Relaxed surfaces of Ni2GeSb (Pmma)

Miller indices refer to the conventional cell with roughly a = 5.0 Å, b = 3.8 Å, c = 12.9 Å. A slab's termination, or an adsorbate's site, needn't be the most stable one. Unless it was free, the lattice is the bulk crystal's, which may come from another functional.

A (001) slab (4 Ge, 8 Ni and 4 Sb atoms), relaxed in RPBE with the first 8 atoms held:
16
Lattice="3.8697 0 0 0 5.098 0 0 0 26.3675" pbc="T T F"
Sb 0 3.824 6.038
Ni 1.935 2.556 7.28
Ni 1.935 5.091 7.28
Ge 0 1.275 7.926
Ge 1.935 3.824 9.32
Ni 0 0 10.151
Ni 0 2.549 10.151
Ge 1.935 1.275 11.097
Ge 0 3.824 12.255
Ni 1.935 2.578 13.185
Ni 1.935 5.069 13.185
Sb 0 1.275 14.35
Sb 1.935 3.824 15.64
Ni 0 0.034 16.663
Ni 0 2.515 16.663
Sb 1.935 1.275 17.908

A (001) slab with C added as an adsorbate (1 C, 8 Ge, 16 Ni and 8 Sb atoms), relaxed in RPBE with the first 16 atoms held:
33
Lattice="3.8697 5.098 0 -3.8697 5.098 0 0 0 26.3675" pbc="T T F"
Sb -1.935 6.373 5.916
Sb 1.935 6.373 5.916
Ni 0 0.032 7.159
Ni 0 2.517 7.159
Ni 0 5.13 7.159
Ni 0 7.615 7.159
Sb -1.935 3.824 8.199
Sb 1.935 3.824 8.199
Sb 0 1.275 9.455
Sb 0 6.373 9.455
Ni -1.935 2.569 10.671
Ni 1.935 2.569 10.671
Ni -1.935 5.078 10.671
Ni 1.935 5.078 10.671
Ge 0 3.824 11.615
Ge 0 8.922 11.615
Ge 1.931 6.373 12.726
Ge -1.901 6.372 12.767
Ni -0.007 0.018 13.671
Ni -0.006 2.531 13.67
Ni 0.045 5.084 13.728
Ni 0.045 7.662 13.728
Ge 1.972 3.747 14.709
Ge -1.897 3.898 14.707
Ge -0.439 1.279 15.749
Ge 0.219 6.373 15.755
Ni 1.754 4.941 16.82
Ni 1.749 7.809 16.824
Ni -1.402 5.108 16.878
Ni -1.397 7.639 16.888
C -2.82 6.378 17.073
Sb 0.153 3.255 18.13
Sb 0.152 9.495 18.131

A (001) slab with C added as an adsorbate (1 C, 8 Ge, 16 Ni and 8 Sb atoms), relaxed in RPBE with the first 16 atoms held:
33
Lattice="3.8697 5.098 0 -3.8697 5.098 0 0 0 26.3675" pbc="T T F"
Sb 0 3.824 6.038
Sb 0 8.922 6.038
Ni -1.935 2.556 7.28
Ni 1.935 2.556 7.28
Ni -1.935 5.091 7.28
Ni 1.935 5.091 7.28
Ge 0 1.275 7.926
Ge 0 6.373 7.926
Ge -1.935 3.824 9.32
Ge 1.935 3.824 9.32
Ni 0 0 10.151
Ni 0 2.549 10.151
Ni 0 5.098 10.151
Ni 0 7.647 10.151
Ge -1.935 6.373 11.097
Ge 1.935 6.373 11.097
Ge -0.007 3.829 12.256
Ge -0.007 8.918 12.256
Ni -1.944 2.575 13.201
Ni 1.93 2.575 13.201
Ni -1.939 5.074 13.201
Ni 1.925 5.074 13.201
Sb -0.007 1.276 14.346
Sb -0.007 6.374 14.367
Sb -1.944 3.825 15.59
Sb 1.926 3.826 15.59
Ni -0.008 2.568 16.67
Ni -0.01 5.131 16.663
Ni -0.01 7.618 16.663
Ni -0.008 10.183 16.672
C -0.012 1.279 17.986
Sb -1.753 6.373 18.278
Sb 1.73 6.373 18.279

A (001) slab with C added as an adsorbate (1 C, 8 Ge, 16 Ni and 8 Sb atoms), relaxed in RPBE with the first 16 atoms held:
33
Lattice="3.8697 5.098 0 -3.8697 5.098 0 0 0 26.3675" pbc="T T F"
Sb -1.935 6.373 5.916
Sb 1.935 6.373 5.916
Ni 0 0.032 7.159
Ni 0 2.517 7.159
Ni 0 5.13 7.159
Ni 0 7.615 7.159
Sb -1.935 3.824 8.199
Sb 1.935 3.824 8.199
Sb 0 1.275 9.455
Sb 0 6.373 9.455
Ni -1.935 2.569 10.671
Ni 1.935 2.569 10.671
Ni -1.935 5.078 10.671
Ni 1.935 5.078 10.671
Ge 0 3.824 11.615
Ge 0 8.922 11.615
Ge -1.904 6.333 12.748
Ge 1.904 6.333 12.748
Ni 0 2.515 13.663
Ni 0 7.611 13.664
Ni 0 10.186 13.652
Ni 0 5.088 13.858
Ge -1.948 3.727 14.614
Ge 1.948 3.727 14.614
Ge 0 1.078 15.801
Ge 0 6.521 15.971
Ni -1.886 5.079 16.619
Ni 1.886 5.079 16.619
Ni -1.788 2.554 16.824
Ni 1.788 2.554 16.824
C 0 2.511 17.262
Sb 0 8.889 17.829
Sb 0 4.395 18.303

A (001) slab with CH3 added as an adsorbate (1 C, 8 Ge, 3 H, 16 Ni and 8 Sb atoms), relaxed in RPBE with the first 16 atoms held:
36
Lattice="3.8697 5.098 0 -3.8697 5.098 0 0 0 26.3675" pbc="T T F"
Sb 0 3.824 6.038
Sb 0 8.922 6.038
Ni -1.935 2.556 7.28
Ni 1.935 2.556 7.28
Ni -1.935 5.091 7.28
Ni 1.935 5.091 7.28
Ge 0 1.275 7.926
Ge 0 6.373 7.926
Ge -1.935 3.824 9.32
Ge 1.935 3.824 9.32
Ni 0 0 10.151
Ni 0 2.549 10.151
Ni 0 5.098 10.151
Ni 0 7.647 10.151
Ge -1.935 6.373 11.097
Ge 1.935 6.373 11.097
Ge -0.003 3.823 12.254
Ge -0.003 8.922 12.254
Ni -1.938 2.579 13.176
Ni 1.932 2.576 13.179
Ni -1.937 5.071 13.179
Ni 1.932 5.068 13.176
Sb -0.003 1.275 14.352
Sb -0.002 6.373 14.354
Sb -1.937 3.787 15.621
Sb 1.932 3.861 15.621
Ni -0.002 0.031 16.675
Ni -0.002 2.518 16.675
Ni -0.002 5.128 16.677
Ni -0.002 7.617 16.677
Sb -1.936 6.373 17.859
Sb 1.934 6.373 17.939
C -1.927 6.373 20.067
H 1.421 2.175 20.409
H -2.449 5.472 20.409
H -0.886 6.373 20.408

A (001) slab with CH3 added as an adsorbate (1 C, 8 Ge, 3 H, 16 Ni and 8 Sb atoms), relaxed in RPBE with the first 16 atoms held:
36
Lattice="3.8697 5.098 0 -3.8697 5.098 0 0 0 26.3675" pbc="T T F"
Sb -1.935 6.373 5.916
Sb 1.935 6.373 5.916
Ni 0 0.032 7.159
Ni 0 2.517 7.159
Ni 0 5.13 7.159
Ni 0 7.615 7.159
Sb -1.935 3.824 8.199
Sb 1.935 3.824 8.199
Sb 0 1.275 9.455
Sb 0 6.373 9.455
Ni -1.935 2.569 10.671
Ni 1.935 2.569 10.671
Ni -1.935 5.078 10.671
Ni 1.935 5.078 10.671
Ge 0 3.824 11.615
Ge 0 8.922 11.615
Ge -1.935 6.373 12.741
Ge 1.935 6.372 12.741
Ni 0 0.019 13.677
Ni 0 7.628 13.677
Ni 0 2.542 13.776
Ni 0 5.105 13.776
Ge -1.958 3.824 14.542
Ge 1.959 3.824 14.544
Ge -0.021 1.215 15.905
Ge -0.021 6.432 15.905
Ni 1.91 2.548 16.595
Ni -1.951 5.098 16.593
Ni 1.91 5.099 16.595
Ni 1.919 7.647 16.593
Sb -0.019 3.824 17.712
Sb -0.02 8.922 17.827
C -0.022 3.824 19.918
H -0.545 2.923 20.26
H 1.017 3.824 20.262
H -0.545 4.724 20.26

A (001) slab (8 Ge, 16 Ni and 8 Sb atoms), relaxed in RPBE with the first 16 atoms held:
32
Lattice="3.8697 5.098 0 -3.8697 5.098 0 0 0 26.3675" pbc="T T F"
Sb -1.935 6.373 5.916
Sb 1.935 6.373 5.916
Ni 0 0.032 7.159
Ni 0 2.517 7.159
Ni 0 5.13 7.159
Ni 0 7.615 7.159
Sb -1.935 3.824 8.199
Sb 1.935 3.824 8.199
Sb 0 1.275 9.455
Sb 0 6.373 9.455
Ni -1.935 2.569 10.671
Ni 1.935 2.569 10.671
Ni -1.935 5.078 10.671
Ni 1.935 5.078 10.671
Ge 0 3.824 11.615
Ge 0 8.922 11.615
Ge -1.936 6.372 12.74
Ge 1.934 6.373 12.74
Ni -0.001 0.02 13.711
Ni 0 2.531 13.718
Ni 0 5.116 13.718
Ni -0.001 7.627 13.711
Ge -1.938 3.824 14.529
Ge 1.937 3.824 14.53
Ge -0.019 1.265 15.93
Ge -0.019 6.383 15.93
Ni 1.908 2.559 16.561
Ni -1.946 5.088 16.56
Ni 1.908 5.088 16.561
Ni 1.923 7.657 16.56
Sb -0.019 3.824 17.815
Sb -0.02 8.922 17.799
